Computed properties of CdGaPSe (R3m)

CdGaPSe was derived from CdInPSe (R3m; itself a constructed crystal) by replacing In by Ga.

We optimised the atoms and lattice with plane-wave r2SCAN in VASP, keeping the symmetry. We then ran the hybrid HSE06 (VASP) on the result.

Computing times, on virtual CPUs of a shared Intel Xeon server
Method | k-points | One run
r2SCAN (VASP) | 8×8×8 | 2 min on 1 CPU
mBJ (VASP) | 8×8×8 | 95 s on 1 CPU
B3PW91 (VASP) | 5×5×5 | 3.7 min on 4 CPUs
HSE06 (VASP) | 5×5×5 | 4.5 min on 4 CPUs
One run is the wall time to compute the 4-atom cell from scratch, at fixed geometry with those k-points, plus any analysis of its bands, orbitals and charges, which differs between methods.

The formation energy's elemental references include orthorhombic P. A mobility here is the drift mobility that phonons alone allow, with no impurities, defects or alloy disorder; a Hall mobility can be 0.6 to 2 times that. It is from the Boltzmann equation at the r2SCAN geometry, with bands fitted to a separate HSE06 run and spin–orbit coupling added. The phonons and couplings are PBEsol's, as the program for them takes no meta-GGA. The phonons are adjusted to match the speeds of sound and zone-centre vibrations of r2SCAN (VASP), and PBEsol's permittivity is lowered by a rule tuned to measured ones. In tests with r2SCAN the mobility was 0.7 to 1.2 times the highest measured one for the purest crystals (Si, Ge, GaAs and InP). Across 33 crystals this ratio was typically 1.3, as it was with PBEsol, and between 0.8 and 5 in four cases out of five. A change of under about 10% can be numerical.

Method | Band gap (eV) | Formation energy (eV/atom) | Volume per atom (Å³) | Electron mobility at 300 K (mean over directions), in cm²/(V s)
r2SCAN | 1.05 | −0.545 | 24.01 | 1591
HSE06 | 1.52 | n/a | n/a | n/a

In r2SCAN the gap is direct; the valence edge is mainly Se p and P p; the conduction edge is mainly Ga s and P s. GAM in the program VASP disagrees on the formation energy, giving −0.336 eV/atom. All-electron WC in the program FLEUR disagrees on the band gap, giving 0.47 eV.

At 0 K, r2SCAN finds no imaginary vibration at the zone centre.

data_CdGaPSe
_symmetry_space_group_name_H-M 'R3m'
_symmetry_Int_Tables_number 160
_cell_length_a 4.012
_cell_length_b 4.012
_cell_length_c 20.664
_cell_angle_alpha 90
_cell_angle_beta 90
_cell_angle_gamma 120
loop_
_atom_site_label
_atom_site_fract_x
_atom_site_fract_y
_atom_site_fract_z
P1 0 0 0.1248
Se1 0 0 0.6098
Cd1 0 0 0.0028
Ga1 0 0 0.4912